Monoclinic Sc5Sb3PSe from first principles

This crystal was built from Sc5As4Se (I4/m; itself a constructed crystal) by replacing As by Sb, then replacing 25% of the Sb by P in an ordered pattern.

How was it computed?
The geometry is from r2SCAN (VASP, 450 eV cutoff) under symmetry constraints. Values from PBEsol (VASP) and the machine-learned potential PET-OMat-S follow a separate relaxation.

Computing times, on virtual CPUs of a shared Intel Xeon server
Method | k-points | One run
r2SCAN (VASP) | 6×6×6 | 3.6 min on 6 CPUs
PBEsol (VASP) | 6×6×6 | 3.6 min on 2 CPUs
MS0 (VASP) | 6×6×6 | 8.9 min on 2 CPUs
PET-OMat-S | n/a | under 1 s on 1 CPU
One run is the wall time to compute the 10-atom cell from scratch, at fixed geometry with those k-points, plus any analysis of its bands, orbitals and charges, which differs between methods.

The formation energy's elemental references include orthorhombic P. The density of states is a broadened average over interpolated bands, and can be 20% or more from the value at the Fermi level itself.

Where are the atoms?
Monoclinic, Cm (No. 8), with a = 12.664 Å, b = 5.727 Å, c = 8.992 Å, β = 134.7°
Sc 2a (0.0201, 0, 0.018), 2a (0.5793, 0, 0.376), 2a (0.3961, 0, 0.579), 2a (0.7925, 0, 0.193), 2a (0.2102, 0, 0.830)
P 2a (0.2989, 0, 0.200)
Sb 2a (0.7064, 0, 0.800), 2a (0.8965, 0, 0.600), 2a (0.1004, 0, 0.408)
Se 2a (0.4994, 0, 0.996)

What is known of its stability?
At 0 K, PET-OMat-S finds no imaginary vibration in a supercell of 80 atoms. Its r2SCAN energy of mixing from Sc5Sb4Se and Sc5P4Se in the I4/m structure is +33 meV/atom.

What does the calculation predict?
Method | Formation energy (eV/atom) | Volume per atom (Å³) | Bulk modulus (GPa) | Density of states within 0.4 eV of E_F (states/eV per atom)
r2SCAN | −1.363 | 23.18 | n/a | 0.28
PBEsol | −1.215 | 22.25 | n/a | 0.30
PET-OMat-S | −1.166 | 23.19 | 71 | n/a

It has no band gap in r2SCAN, and the states at the Fermi level are mainly Sc d.